Relaxed crystal structures

MnCl3 (R-3), relaxed in r2SCAN+U:
{"group": "R-3", "cell": {"a": 6.117, "c": 16.464}, "sites": [["Mn", "3a", 0, 0, 0], ["Mn", "3b", 0, 0, 0.5], ["Cl", "18f", 0.3075, 0.3232, 0.0818]]}

MnCl3 (R-3), relaxed in HSE06:
{"group": "R-3", "cell": {"a": 6.175, "c": 16.402}, "sites": [["Mn", "3a", 0, 0, 0], ["Mn", "3b", 0, 0, 0.5], ["Cl", "18f", 0.2974, 0.3123, 0.0803]]}

Mn2Cl5 (P21), relaxed in r2SCAN+U:
{"group": "P2_1", "cell": {"a": 9.215, "b": 5.928, "c": 6.3, "beta": 106.03}, "sites": [["Mn", "2a", 0.1877, 0.0128, 0.598], ["Mn", "2a", 0.4037, 0, 0.1864], ["Cl", "2a", 0.9953, 0.2832, 0.3369], ["Cl", "2a", 0.2005, 0.2196, 0.9094], ["Cl", "2a", 0.7959, 0.2932, 0.6948], ["Cl", "2a", 0.3879, 0.2326, 0.5284], ["Cl", "2a", 0.6051, 0.2432, 0.1277]]}

NiMn8Cl18 (P-3m1), relaxed in r2SCAN+U:
{"group": "P-3m1", "cell": {"a": 11.037, "c": 5.777}, "sites": [["Ni", "1b", 0, 0, 0.5], ["Mn", "6g", 0.3269, 0, 0], ["Mn", "2d", "1/3", "2/3", 0.0158], ["Cl", "6i", 0.1078, 0.8922, 0.26], ["Cl", "6i", 0.446, 0.554, 0.2412], ["Cl", "6i", 0.7784, 0.2216, 0.2316]]}

NiMn12Cl26 (P-3), relaxed in r2SCAN+U:
{"group": "P-3", "cell": {"a": 13.302, "c": 5.83}, "sites": [["Ni", "1b", 0, 0, 0.5], ["Mn", "6g", 0.2245, 0.9244, 0.0006], ["Mn", "6g", 0.5393, 0.1532, 0.9931], ["Cl", "6g", 0.1242, 0.1732, 0.2598], ["Cl", "6g", 0.7452, 0.6439, 0.2311], ["Cl", "6g", 0.4349, 0.4076, 0.2361], ["Cl", "6g", 0.2042, 0.484, 0.24], ["Cl", "2d", "2/3", "1/3", 0.2324]]}

MnOCl (P21/m), relaxed in r2SCAN+U:
{"group": "P2_1/m", "cell": {"a": 3.446, "b": 3.735, "c": 8.163, "beta": 97.13}, "sites": [["Mn", "2e", 0.2091, 0.25, 0.1151], ["O", "2e", 0.7737, 0.25, 0.9425], ["Cl", "2e", 0.7201, 0.25, 0.3205]]}

CuMn12Cl26 (P-1), relaxed in r2SCAN+U:
{"group": "P-1", "cell": {"a": 13.2, "b": 13.306, "c": 5.872, "alpha": 91.82, "beta": 90.51, "gamma": 119.26}, "sites": [["Cu", "1b", 0, 0, 0.5], ["Mn", "2i", 0.2217, 0.926, -0.0001], ["Mn", "2i", 0.0802, 0.3037, -0.0074], ["Mn", "2i", 0.6989, 0.7712, 0.0088], ["Mn", "2i", 0.5392, 0.1522, 0.9926], ["Mn", "2i", 0.8467, 0.3839, 0.9956], ["Mn", "2i", 0.6135, 0.4593, 0.9957], ["Cl", "2i", 0.1358, 0.1898, 0.2382], ["Cl", "2i", 0.8329, 0.954, 0.2639], ["Cl", "2i", 0.0487, 0.8815, 0.2631], ["Cl", "2i", 0.7437, 0.6416, 0.2431], ["Cl", "2i", 0.3564, 0.1055, 0.2241], ["Cl", "2i", 0.9037, 0.2569, 0.2256], ["Cl", "2i", 0.4381, 0.4126, 0.2326], ["Cl", "2i", 0.5967, 0.0311, 0.2343], ["Cl", "2i", 0.9756, 0.5686, 0.2366], ["Cl", "2i", 0.2081, 0.4918, 0.2347], ["Cl", "2i", 0.5183, 0.725, 0.2407], ["Cl", "2i", 0.2813, 0.8025, 0.2371], ["Cl", "2i", 0.6688, 0.3343, 0.2322]]}

NiMn12Cl24F2 (P-3), relaxed in r2SCAN+U:
{"group": "P-3", "cell": {"a": 13.16, "c": 5.852}, "sites": [["Ni", "1b", 0, 0, 0.5], ["Mn", "6g", 0.2272, 0.9265, 0.0043], ["Mn", "6g", 0.5448, 0.1597, 0.9873], ["Cl", "6g", 0.1243, 0.1741, 0.2602], ["Cl", "6g", 0.7446, 0.6379, 0.2288], ["Cl", "6g", 0.4387, 0.4075, 0.2336], ["Cl", "6g", 0.2029, 0.4816, 0.2536], ["F", "2d", "2/3", "1/3", 0.1178]]}

NiMn12Cl20F6 (P-3), relaxed in r2SCAN+U:
{"group": "P-3", "cell": {"a": 12.878, "c": 5.941}, "sites": [["Ni", "1b", 0, 0, 0.5], ["Mn", "6g", 0.2252, 0.925, 0.0024], ["Mn", "6g", 0.5276, 0.1519, 0.9892], ["Cl", "6g", 0.1262, 0.1748, 0.2671], ["F", "6g", 0.7499, 0.6493, 0.1217], ["Cl", "6g", 0.4418, 0.4068, 0.2403], ["Cl", "6g", 0.1963, 0.4836, 0.2489], ["Cl", "2d", "2/3", "1/3", 0.2252]]}
